Relaxed structures from a DFT study of a Si vacancy near the interface of SiO2 on the polar faces of 4H-SiC

They can include metastable forms and reference structures, such as a clean host or a free molecule. Learned potentials proposed many of the starting structures, and made any amorphous part.

A periodic cell (C91H8O63Si119, net moment 2 μB), relaxed in r2SCAN:
281
Lattice="11.0972 0 0 -0.4268 11.089 0 -0.8096 0.6209 25.9901" pbc="T T T"
C 4.022 4.594 0.476
C 4.931 1.598 0.645
C 7.971 0.983 0.734
C 3.155 7.6 0.654
C 8.258 8.974 0.732
C 10.849 0.073 0.771
C 1.88 2.351 0.759
C 10.029 3.016 0.799
C 7.056 3.836 0.761
C 0.988 5.285 0.789
C 9.188 6.032 0.831
C 6.123 6.76 0.801
C 0.174 8.262 0.814
C 2.314 10.533 0.764
C 5.291 9.732 0.855
Si 3.616 2.872 1.227
Si 2.791 5.849 1.237
Si 6.613 2.127 1.32
Si 5.684 4.974 1.323
Si 7.023 10.267 1.298
Si 1.456 0.637 1.382
Si 0.62 3.558 1.401
Si 8.751 4.282 1.393
Si 7.834 7.259 1.384
Si 4.839 7.993 1.426
Si 1.881 8.801 1.357
Si 9.969 9.465 1.39
Si 4.031 11.006 1.369
Si 9.637 1.328 1.5
Si -0.226 6.565 1.458
C 3.658 2.938 3.146
C 6.628 2.145 3.203
C 1.884 8.821 3.243
C 7.004 10.266 3.214
C 4.033 11.036 3.244
C 1.48 0.676 3.262
C 9.619 1.365 3.334
C 0.673 3.632 3.275
C 8.783 4.324 3.263
C 2.907 5.946 3.254
C -0.211 6.569 3.306
C 7.84 7.259 3.26
C 4.766 7.917 3.331
C 9.984 9.501 3.269
Si 5.408 3.5 3.706
Si 2.41 4.172 3.846
Si 6.164 0.432 3.859
Si 3.203 1.205 3.854
Si 0.231 1.905 3.922
Si 8.323 2.614 3.881
Si 10.476 4.842 3.901
Si 7.473 5.51 3.913
Si 1.502 7.1 3.881
Si 9.568 7.783 3.906
Si 6.539 8.499 3.873
Si 3.575 9.313 3.888
Si 0.605 10.037 3.887
Si 8.712 10.729 3.907
C 4.149 6.638 3.99
C 4.39 6.419 5.542
C 6.162 0.441 5.749
C 5.32 3.433 5.665
C 2.344 4.148 5.743
C 3.184 1.204 5.754
C 0.199 1.914 5.795
C 8.301 2.644 5.761
C 10.445 4.862 5.777
C 7.459 5.614 5.778
C 1.47 7.104 5.764
C 9.575 7.822 5.782
C 6.578 8.574 5.756
C 3.585 9.341 5.771
C 0.611 10.052 5.78
C 8.716 10.765 5.785
Si 6.58 2.175 6.345
Si 5.705 5.16 6.274
Si 1.481 0.692 6.404
Si 9.577 1.408 6.385
Si 3.625 2.928 6.36
Si 0.641 3.644 6.385
Si 8.733 4.369 6.385
Si 2.748 5.877 6.362
Si -0.229 6.595 6.383
Si 7.862 7.347 6.382
Si 4.858 8.096 6.353
Si 1.892 8.824 6.404
Si 10.002 9.549 6.407
Si 7.005 10.297 6.396
Si 4.029 11.058 6.391
C 6.568 2.161 8.237
C 5.698 5.156 8.191
C 1.474 0.695 8.293
C 9.57 1.414 8.258
C 3.615 2.914 8.268
C 0.639 3.65 8.261
C 8.725 4.378 8.255
C 2.755 5.872 8.265
C -0.223 6.605 8.256
C 7.853 7.358 8.251
C 4.869 8.083 8.252
C 1.894 8.824 8.29
C 10.002 9.558 8.289
C 7.003 10.305 8.287
C 4.026 11.048 8.287
Si 6.972 3.895 8.812
Si 9.153 6.137 8.836
Si 7.862 0.948 8.908
Si 4.876 1.681 8.931
Si 1.909 2.427 8.919
Si 10.033 3.128 8.856
Si 4.025 4.638 8.902
Si 1.047 5.371 8.908
Si 6.148 6.857 8.879
Si 3.176 7.591 8.917
Si 0.187 8.325 8.912
Si 8.286 9.073 8.911
Si 5.296 9.808 8.917
Si 2.323 10.549 8.921
Si -0.671 11.29 8.912
C 10.041 3.119 10.716
C 6.968 3.88 10.672
C 9.151 6.144 10.683
C 7.865 0.951 10.822
C 1.901 2.433 10.828
C 4.027 4.635 10.815
C 1.043 5.367 10.82
C 6.153 6.854 10.781
C 3.181 7.592 10.823
C 0.182 8.32 10.8
C 8.285 9.072 10.804
C 5.297 9.806 10.824
C 2.317 10.549 10.809
C -0.678 11.299 10.804
C 4.87 1.676 10.863
Si 8.717 4.378 11.103
Si 1.463 0.701 11.416
Si 6.593 2.193 11.447
Si 5.758 5.119 11.389
Si -0.268 6.584 11.405
Si 7.869 7.324 11.393
Si 1.886 8.823 11.427
Si 10.002 9.568 11.407
Si 7.008 10.306 11.444
Si 9.575 1.45 11.458
Si 3.592 2.926 11.498
Si 0.595 3.645 11.459
Si 2.755 5.868 11.457
Si 4.89 8.084 11.466
Si 4.011 11.023 11.482
C 8.722 4.359 12.829
C 1.465 0.701 13.274
C 5.802 5.103 13.272
C -0.297 6.555 13.307
C 7.887 7.294 13.291
C 1.867 8.819 13.302
C 10.004 9.582 13.277
C 7.008 10.304 13.334
C 9.571 1.475 13.439
C 6.607 2.201 13.383
C 0.553 3.648 13.414
C 2.772 5.881 13.364
C 4.907 8.077 13.412
C 4.008 11.004 13.406
C 3.571 2.943 13.463
Si 7.622 5.46 13.806
Si 8.341 2.901 13.889
Si 10.181 4.814 13.857
Si 4.542 6.321 13.93
Si 1.409 7.094 13.905
Si 9.583 7.837 13.858
Si 0.607 10.068 13.896
Si 8.716 10.8 13.942
Si 6.157 0.453 13.969
Si 3.151 1.171 13.97
Si 0.213 1.896 14.003
Si 5.335 3.435 13.966
Si 2.235 4.217 14.045
Si 6.649 8.55 13.972
Si 3.545 9.238 14.042
C 8.705 4.428 15.156
H 1.25 7.167 15.352
O 9.524 7.968 15.49
O 0.661 10.235 15.544
O 6.048 0.462 15.586
O 2.946 1.052 15.603
O 5.498 3.643 15.6
O 4.778 6.182 15.561
O 6.975 8.587 15.607
O 8.72 10.542 15.576
O 0.416 1.681 15.666
O 1.982 4.499 15.662
O 3.318 8.961 15.661
Si 8.473 9.03 16.144
Si 1.52 0.568 16.233
H 8.686 4.469 16.242
Si 5.171 4.931 16.529
H 10.377 1.757 17.11
Si 2.383 5.146 17.102
O 2.427 6.763 17.104
Si 3.066 8.259 17.12
Si 6.206 0.759 17.152
O 7.429 1.797 17.333
O 3.865 4.584 17.416
O 6.262 5.296 17.66
O 8.744 8.973 17.711
O 1.637 0.431 17.835
O 4.866 1.457 17.755
O 4.527 8.188 17.797
O 6.068 10.412 17.86
O 9.994 1.528 17.969
O 2.076 9.119 18.071
O 1.477 4.584 18.319
Si 8.588 2.158 18.402
O 8.709 3.781 18.53
Si 5.568 9.077 18.64
O 8.938 6.49 18.706
Si 8.38 7.998 18.945
Si 1.466 10.339 18.947
O 6.768 8.076 19.049
Si 4.538 2.224 19.15
O 2.973 2.604 19.273
Si 5.866 5.052 19.255
O 5.469 3.496 19.411
Si 8.687 5.086 19.492
Si 1.86 3.705 19.643
H 4.816 5.948 19.728
O 0.055 10.029 19.662
O 8.142 1.456 19.795
O 4.848 9.573 19.985
O 7.21 5.242 20.14
O 0.505 3.004 20.192
O 2.497 10.681 20.173
O 4.954 1.181 20.305
O 9.038 8.597 20.281
O 9.782 4.877 20.655
Si 4.048 10.779 20.678
Si 10.083 9.697 20.828
O 2.421 4.66 20.857
Si 8.657 1.168 21.295
Si -0.531 3.609 21.298
O 9.246 10.991 21.326
O 9.509 2.482 21.741
O 1.047 6.711 21.742
O -0.244 9.024 22.087
O 7.346 0.918 22.236
Si 1.647 5.257 22.155
O 4.504 10.674 22.231
O 0.409 4.227 22.49
Si 0.2 7.638 22.764
Si 5.619 11.499 23.088
O 9.991 6.777 23.23
O 2.542 5.52 23.475
O 5.234 1.548 23.87
O 1.153 7.912 24.05
O 8.894 4.434 24.128
O 4.058 3.663 24.211
O 9.806 1.995 24.324
O 5.078 5.936 24.335
O 3.941 8.129 24.334
O 6.139 10.588 24.306
O -0.003 11.164 24.348
O 2.61 1.542 24.363
O 6.66 8.18 24.373
O 2.416 10.086 24.364
O 8.688 10.337 24.361
Si 9.639 5.859 24.506
Si 3.653 5.147 24.595
Si 4.058 2.172 24.754
Si 2.444 8.531 24.799
Si 5.305 7.438 24.898
Si 7.297 9.627 24.872
Si 1.498 11.278 24.913
Si 9.633 11.58 24.898
Si 8.837 3.083 25.058
O 7.496 2.072 25.324
O -0.037 5.682 25.328
O 8.582 6.74 25.376
H 0.985 2.989 25.654
H 6.286 4.501 25.656
H -0.655 8.835 25.709
H 4.439 10.304 25.752

A periodic cell (C91H8O63Si119, charge -1, net moment 3 μB), relaxed in r2SCAN:
281
Lattice="11.0972 0 0 -0.4268 11.089 0 -0.8096 0.6209 25.9901" pbc="T T T"
C 4.076 4.63 0.522
C 3.173 7.616 0.647
C 7.978 1.006 0.74
C 4.944 1.616 0.658
C 6.152 6.828 0.739
C 8.28 9.002 0.716
C 10.864 0.092 0.767
C 1.908 2.373 0.77
C 10.048 3.03 0.794
C 7.068 3.856 0.764
C 1.006 5.3 0.791
C 9.197 6.049 0.829
C 0.188 8.275 0.81
C 2.325 10.549 0.767
C 5.301 9.759 0.854
Si 2.818 5.858 1.24
Si 6.62 2.154 1.339
Si 3.648 2.904 1.254
Si 7.035 10.285 1.295
Si 1.471 0.656 1.385
Si 0.636 3.571 1.403
Si 8.757 4.293 1.389
Si 5.781 5.067 1.425
Si 7.847 7.29 1.375
Si 4.865 8.011 1.409
Si 1.896 8.811 1.353
Si 9.984 9.482 1.386
Si 4.041 11.025 1.377
Si 9.647 1.345 1.5
Si -0.216 6.576 1.456
C 6.629 2.119 3.218
C 3.65 2.916 3.172
C 7.867 7.292 3.249
C 1.89 8.819 3.24
C 7.01 10.262 3.21
C 1.479 0.673 3.265
C 9.62 1.369 3.334
C 0.672 3.638 3.277
C 8.773 4.322 3.253
C 2.912 5.947 3.256
C -0.21 6.571 3.303
C 4.777 7.914 3.322
C 9.996 9.51 3.265
C 4.034 11.032 3.251
Si 5.397 3.464 3.773
Si 2.415 4.165 3.848
Si 7.37 5.505 3.78
Si 6.171 0.422 3.858
Si 3.199 1.201 3.859
Si 0.231 1.907 3.918
Si 8.312 2.618 3.876
Si 10.457 4.843 3.891
Si 1.503 7.096 3.875
Si 9.565 7.79 3.893
Si 6.556 8.498 3.858
Si 3.583 9.306 3.88
Si 0.608 10.037 3.88
Si 8.716 10.729 3.899
C 4.152 6.636 3.982
C 4.387 6.406 5.535
C 5.301 3.383 5.723
C 7.433 5.604 5.72
C 6.575 8.566 5.749
C 6.16 0.423 5.753
C 3.174 1.187 5.762
C 0.195 1.908 5.795
C 8.29 2.636 5.761
C 2.341 4.136 5.75
C 10.435 4.858 5.771
C 1.466 7.096 5.761
C 9.569 7.814 5.775
C 3.584 9.329 5.769
C 0.607 10.043 5.779
C 8.713 10.759 5.781
Si 5.701 5.134 6.249
Si 8.709 4.374 6.349
Si 4.859 8.083 6.342
Si 1.474 0.682 6.4
Si 9.568 1.404 6.376
Si 6.57 2.154 6.356
Si 3.617 2.904 6.377
Si 0.633 3.639 6.376
Si 2.745 5.868 6.353
Si -0.236 6.588 6.371
Si 7.85 7.321 6.35
Si 1.89 8.815 6.395
Si 9.997 9.538 6.396
Si 7.002 10.283 6.388
Si 4.026 11.046 6.386
C 8.714 4.372 8.239
C 5.692 5.144 8.185
C 7.847 7.344 8.235
C 4.865 8.072 8.248
C 1.466 0.685 8.295
C 9.565 1.404 8.255
C 6.568 2.144 8.25
C 3.601 2.9 8.285
C 0.631 3.642 8.259
C 2.751 5.863 8.263
C -0.229 6.596 8.251
C 1.89 8.815 8.287
C 9.997 9.548 8.286
C 7 10.293 8.285
C 4.021 11.037 8.288
Si 10.021 3.122 8.842
Si 6.966 3.885 8.803
Si 9.144 6.127 8.821
Si 7.859 0.936 8.905
Si 4.871 1.67 8.93
Si 1.898 2.417 8.92
Si 4.021 4.628 8.895
Si 1.041 5.362 8.899
Si 6.145 6.843 8.866
Si 3.173 7.581 8.908
Si 0.182 8.315 8.902
Si 8.28 9.058 8.898
Si 5.293 9.796 8.909
Si 2.318 10.54 8.916
Si -0.678 11.281 8.905
C 10.034 3.111 10.71
C 6.963 3.871 10.669
C 9.146 6.134 10.675
C 7.863 0.939 10.823
C 1.892 2.424 10.832
C 4.023 4.627 10.815
C 1.039 5.359 10.817
C 6.149 6.845 10.775
C 3.177 7.583 10.821
C 0.178 8.311 10.797
C 8.281 9.06 10.799
C 5.294 9.797 10.822
C 2.312 10.54 10.809
C -0.683 11.289 10.803
C 4.865 1.666 10.866
Si 8.712 4.37 11.095
Si 1.457 0.691 11.412
Si 9.571 1.442 11.449
Si 6.589 2.184 11.44
Si 5.753 5.11 11.381
Si -0.273 6.575 11.395
Si 7.864 7.314 11.383
Si 1.882 8.814 11.421
Si 9.998 9.558 11.399
Si 7.005 10.295 11.437
Si 3.587 2.918 11.493
Si 0.588 3.637 11.452
Si 2.75 5.858 11.45
Si 4.886 8.074 11.457
Si 4.008 11.013 11.477
C 8.719 4.352 12.823
C 1.461 0.692 13.274
C 5.798 5.095 13.268
C -0.301 6.548 13.302
C 7.884 7.285 13.286
C 1.863 8.811 13.3
C 10.001 9.573 13.273
C 7.005 10.295 13.331
C 9.568 1.467 13.437
C 6.604 2.193 13.38
C 0.548 3.641 13.415
C 2.768 5.873 13.363
C 4.904 8.069 13.408
C 4.006 10.995 13.406
C 3.567 2.936 13.464
Si 7.618 5.453 13.798
Si 8.338 2.894 13.882
Si 10.176 4.807 13.851
Si 4.539 6.313 13.924
Si 1.405 7.086 13.9
Si 9.579 7.828 13.851
Si 0.603 10.059 13.893
Si 8.713 10.792 13.935
Si 6.156 0.445 13.964
Si 3.149 1.162 13.966
Si 0.21 1.889 13.998
Si 5.332 3.428 13.961
Si 2.232 4.21 14.045
Si 6.646 8.541 13.966
Si 3.543 9.23 14.035
C 8.7 4.423 15.15
H 1.246 7.158 15.348
O 9.521 7.959 15.485
O 0.658 10.226 15.543
O 6.054 0.458 15.585
O 2.945 1.043 15.601
O 5.498 3.637 15.597
O 4.778 6.178 15.557
O 6.971 8.579 15.603
O 8.718 10.534 15.571
O 0.415 1.674 15.665
O 1.982 4.493 15.667
O 3.318 8.957 15.658
Si 8.47 9.022 16.136
Si 1.519 0.56 16.229
H 8.681 4.464 16.236
Si 5.176 4.927 16.522
Si 6.209 0.761 17.149
H 10.38 1.757 17.096
Si 2.389 5.144 17.103
O 2.433 6.761 17.103
Si 3.07 8.258 17.116
O 7.431 1.799 17.337
O 3.871 4.582 17.415
O 4.867 1.46 17.747
O 6.268 5.295 17.652
O 8.743 8.968 17.704
O 1.642 0.427 17.832
O 4.532 8.189 17.792
O 6.069 10.415 17.863
O 9.999 1.533 17.958
O 2.084 9.118 18.073
O 1.493 4.594 18.333
Si 8.595 2.16 18.402
O 8.719 3.783 18.532
Si 5.569 9.079 18.64
O 8.944 6.494 18.711
Si 8.382 8.001 18.945
Si 1.473 10.339 18.948
O 6.769 8.076 19.048
Si 4.544 2.225 19.145
Si 5.875 5.05 19.249
O 2.981 2.611 19.277
O 5.48 3.494 19.402
Si 8.697 5.088 19.497
Si 1.875 3.716 19.66
H 4.823 5.945 19.721
O 0.06 10.027 19.657
O 8.156 1.455 19.793
O 4.846 9.57 19.984
O 7.216 5.242 20.136
O 0.516 3.015 20.197
O 2.503 10.685 20.172
O 4.965 1.178 20.293
O 9.036 8.61 20.276
O 9.792 4.884 20.659
Si 4.056 10.781 20.683
Si 10.091 9.7 20.83
O 2.439 4.659 20.878
Si 8.667 1.174 21.299
Si -0.518 3.619 21.309
O 9.262 11 21.324
O 9.517 2.491 21.734
O 1.07 6.708 21.755
O -0.232 9.018 22.075
O 7.35 0.93 22.227
Si 1.671 5.258 22.188
O 4.518 10.684 22.23
O 0.423 4.229 22.498
Si 0.215 7.64 22.772
Si 5.624 11.52 23.097
O 10.003 6.782 23.226
O 2.556 5.517 23.51
O 5.231 1.573 23.856
O 1.165 7.933 24.048
O 8.907 4.446 24.12
O 4.09 3.693 24.238
O 9.809 2.012 24.315
O 5.093 5.974 24.317
O 3.949 8.16 24.292
O 6.683 8.219 24.313
O 8.703 10.364 24.341
O 6.153 10.623 24.315
O 0.012 11.194 24.342
O 2.626 1.567 24.369
O 2.419 10.108 24.358
Si 9.645 5.871 24.511
Si 3.687 5.176 24.642
Si 4.073 2.2 24.773
Si 2.463 8.551 24.794
Si 5.326 7.483 24.868
Si 7.315 9.65 24.86
Si 1.511 11.302 24.919
Si 9.646 11.602 24.898
Si 8.845 3.1 25.061
O 7.502 2.092 25.325
O -0.031 5.701 25.327
O 8.581 6.752 25.369
H 1.015 3.011 25.665
H 6.267 4.507 25.659
H -0.644 8.846 25.706
H 4.444 10.332 25.751

A periodic cell (C91H8O63Si119, charge -1, net moment 3 μB), relaxed in r2SCAN:
281
Lattice="11.0972 0 0 -0.4268 11.089 0 -0.8096 0.6209 25.9901" pbc="T T T"
C 4.051 4.649 0.527
C 7.953 1.083 0.738
C 4.926 1.662 0.652
C 3.183 7.639 0.661
C 8.269 9.048 0.719
C 10.843 0.127 0.775
C 1.874 2.395 0.771
C 10.004 3.082 0.803
C 0.993 5.325 0.795
C 9.186 6.094 0.84
C 6.133 6.889 0.751
C 0.186 8.305 0.816
C 5.306 9.856 0.781
C 2.315 10.573 0.772
C 6.995 3.944 0.858
Si 3.614 2.911 1.246
Si 2.805 5.884 1.244
Si 7.026 10.355 1.27
Si 1.454 0.669 1.391
Si 6.583 2.207 1.366
Si 0.601 3.597 1.404
Si 8.719 4.351 1.417
Si 5.68 5.188 1.378
Si 7.836 7.338 1.377
Si 1.907 8.821 1.365
Si 9.979 9.509 1.389
Si 4.036 11.064 1.364
Si 9.626 1.387 1.503
Si -0.217 6.606 1.464
Si 4.887 8.162 1.498
C 6.584 2.177 3.248
C 3.602 2.889 3.172
C 1.928 8.802 3.245
C 7.039 10.359 3.178
C 4.042 11.066 3.231
C 1.462 0.665 3.268
C 9.599 1.403 3.337
C 0.612 3.62 3.278
C 8.697 4.385 3.286
C 5.553 5.196 3.306
C 2.933 5.844 3.258
C -0.171 6.572 3.311
C 7.872 7.328 3.25
C 10.001 9.523 3.266
Si 2.347 4.115 3.846
Si 6.491 8.603 3.759
Si 3.718 9.275 3.792
Si 6.167 0.441 3.854
Si 3.18 1.165 3.856
Si 0.207 1.896 3.924
Si 8.287 2.647 3.894
Si 5.278 3.385 3.861
Si 10.434 4.858 3.902
Si 7.372 5.636 3.879
Si 1.571 7.076 3.881
Si 9.584 7.803 3.894
Si 0.634 10.013 3.884
Si 8.72 10.754 3.893
C 4.347 5.937 3.977
C 4.426 6.25 5.532
C 6.163 0.402 5.749
C 2.325 4.093 5.749
C 6.587 8.549 5.709
C 3.596 9.289 5.737
C 3.175 1.155 5.761
C 0.189 1.883 5.801
C 8.287 2.624 5.777
C 5.301 3.349 5.754
C 10.435 4.842 5.781
C 7.43 5.589 5.762
C 1.493 7.065 5.767
C 9.582 7.798 5.776
C 0.615 10.018 5.779
C 8.715 10.744 5.777
Si 5.713 5.086 6.332
Si 4.872 8.029 6.257
Si 1.475 0.653 6.401
Si 9.567 1.381 6.384
Si 6.577 2.115 6.375
Si 3.602 2.868 6.392
Si 0.625 3.612 6.385
Si 8.717 4.355 6.372
Si 2.756 5.816 6.354
Si -0.22 6.573 6.372
Si 7.853 7.327 6.351
Si 1.912 8.794 6.381
Si 10.003 9.522 6.394
Si 7.003 10.251 6.373
Si 4.028 10.997 6.37
C 5.708 5.1 8.227
C 7.854 7.32 8.237
C 4.872 8.023 8.209
C 1.47 0.656 8.296
C 9.567 1.378 8.262
C 6.572 2.111 8.262
C 3.604 2.866 8.293
C 0.633 3.614 8.266
C 8.721 4.346 8.254
C 2.759 5.825 8.264
C -0.22 6.571 8.252
C 1.9 8.784 8.281
C 10.003 9.524 8.285
C 7.004 10.262 8.277
C 4.027 11.002 8.279
Si 6.98 3.846 8.828
Si 9.152 6.104 8.826
Si 7.862 0.899 8.91
Si 4.875 1.63 8.934
Si 1.9 2.386 8.926
Si 10.027 3.094 8.852
Si 4.025 4.593 8.91
Si 1.047 5.335 8.902
Si 6.151 6.817 8.867
Si 3.184 7.55 8.895
Si 0.192 8.29 8.899
Si 8.286 9.032 8.896
Si 5.296 9.752 8.888
Si 2.325 10.507 8.91
Si -0.673 11.253 8.907
C 10.04 3.083 10.717
C 6.973 3.838 10.685
C 9.153 6.108 10.679
C 7.868 0.909 10.827
C 1.898 2.396 10.836
C 4.029 4.596 10.824
C 1.045 5.331 10.82
C 6.155 6.817 10.777
C 3.185 7.554 10.814
C 0.185 8.284 10.796
C 8.287 9.033 10.799
C 5.299 9.763 10.81
C 2.318 10.512 10.805
C -0.677 11.262 10.805
C 4.871 1.635 10.869
Si 8.721 4.344 11.104
Si 1.463 0.661 11.412
Si 6.596 2.151 11.447
Si 5.761 5.082 11.386
Si -0.266 6.55 11.398
Si 7.87 7.287 11.386
Si 1.89 8.786 11.417
Si 10.004 9.53 11.399
Si 7.008 10.264 11.434
Si 9.577 1.413 11.453
Si 3.593 2.887 11.498
Si 0.595 3.61 11.457
Si 2.756 5.832 11.452
Si 4.892 8.045 11.456
Si 4.015 10.981 11.472
C 8.728 4.327 12.831
C 1.468 0.664 13.273
C 5.805 5.069 13.273
C -0.294 6.522 13.306
C 7.889 7.26 13.289
C 1.87 8.784 13.298
C 10.007 9.547 13.274
C 7.01 10.267 13.33
C 9.575 1.441 13.438
C 6.61 2.165 13.386
C 0.556 3.615 13.418
C 2.774 5.847 13.364
C 4.909 8.042 13.408
C 4.013 10.967 13.403
C 3.574 2.909 13.468
Si 7.625 5.428 13.804
Si 8.345 2.868 13.887
Si 10.185 4.782 13.858
Si 4.545 6.287 13.925
Si 1.412 7.061 13.902
Si 9.585 7.803 13.854
Si 0.609 10.032 13.893
Si 8.719 10.766 13.933
Si 6.161 0.417 13.967
Si 3.156 1.134 13.964
Si 0.217 1.862 13.999
Si 5.339 3.401 13.965
Si 2.239 4.184 14.048
Si 6.651 8.515 13.967
Si 3.549 9.204 14.034
C 8.708 4.396 15.156
H 1.254 7.135 15.35
O 9.525 7.936 15.488
O 0.664 10.201 15.543
O 6.055 0.431 15.587
O 2.954 1.014 15.599
O 5.504 3.614 15.601
O 4.783 6.155 15.559
O 6.976 8.556 15.605
O 8.722 10.512 15.569
O 0.423 1.649 15.664
O 1.989 4.471 15.671
O 3.323 8.935 15.658
Si 8.474 9.001 16.137
Si 1.527 0.535 16.228
H 8.688 4.438 16.242
Si 5.181 4.905 16.524
Si 6.212 0.748 17.148
H 10.388 1.742 17.093
Si 2.396 5.125 17.106
O 2.441 6.742 17.105
Si 3.076 8.24 17.118
O 7.438 1.784 17.327
O 3.877 4.56 17.418
O 4.872 1.458 17.743
O 6.273 5.277 17.653
O 8.747 8.958 17.706
O 4.539 8.174 17.793
O 1.224 11.499 17.83
O 6.068 10.407 17.874
O 10.006 1.526 17.956
O 2.088 9.1 18.075
O 1.5 4.58 18.338
Si 8.599 2.155 18.392
O 8.723 3.778 18.518
Si 5.572 9.065 18.645
O 8.948 6.485 18.706
Si 8.389 7.992 18.947
Si 1.477 10.323 18.948
Si 4.551 2.213 19.146
O 6.776 8.067 19.053
Si 5.881 5.036 19.25
O 2.99 2.603 19.293
O 5.489 3.48 19.41
Si 8.702 5.078 19.489
Si 1.882 3.709 19.67
H 4.83 5.931 19.721
O 0.06 10.021 19.652
O 8.157 1.463 19.786
O 4.845 9.547 19.99
O 7.224 5.23 20.134
O 0.526 3.004 20.208
O 2.505 10.67 20.173
O 4.973 1.157 20.284
O 9.047 8.596 20.279
O 9.798 4.872 20.649
Si 4.058 10.764 20.683
Si 10.091 9.699 20.827
O 2.436 4.662 20.887
Si 8.664 1.175 21.291
Si -0.515 3.613 21.311
O 9.248 10.993 21.311
O 9.524 2.482 21.737
O 1.064 6.716 21.759
O -0.224 9.036 22.078
O 7.341 0.947 22.212
Si 1.661 5.266 22.191
O 4.521 10.678 22.23
O 0.416 4.234 22.502
Si 0.222 7.659 22.779
Si 5.618 11.538 23.084
O 10.002 6.812 23.233
O 2.538 5.526 23.52
O 5.208 1.587 23.831
O 8.885 4.492 24.117
O 1.173 7.944 24.052
O 4.103 3.722 24.233
O 9.751 2.048 24.337
O 5.075 6.013 24.347
O 3.943 8.204 24.283
O 6.671 8.255 24.328
O 8.706 10.39 24.347
O 6.169 10.668 24.309
O -0.003 11.262 24.343
O 2.618 1.599 24.378
O 2.39 10.133 24.36
Si 9.639 5.905 24.517
Si 3.678 5.197 24.639
Si 4.07 2.226 24.766
Si 2.461 8.579 24.814
Si 5.306 7.535 24.883
Si 7.314 9.683 24.865
Si 1.497 11.334 24.926
Si 9.629 11.641 24.907
Si 8.799 3.156 25.065
O 7.422 2.212 25.328
O -0.038 5.71 25.332
O 8.584 6.786 25.381
H 0.979 3.026 25.666
H -0.644 8.87 25.711
H 4.45 10.437 25.681
H 6.18 4.602 25.753
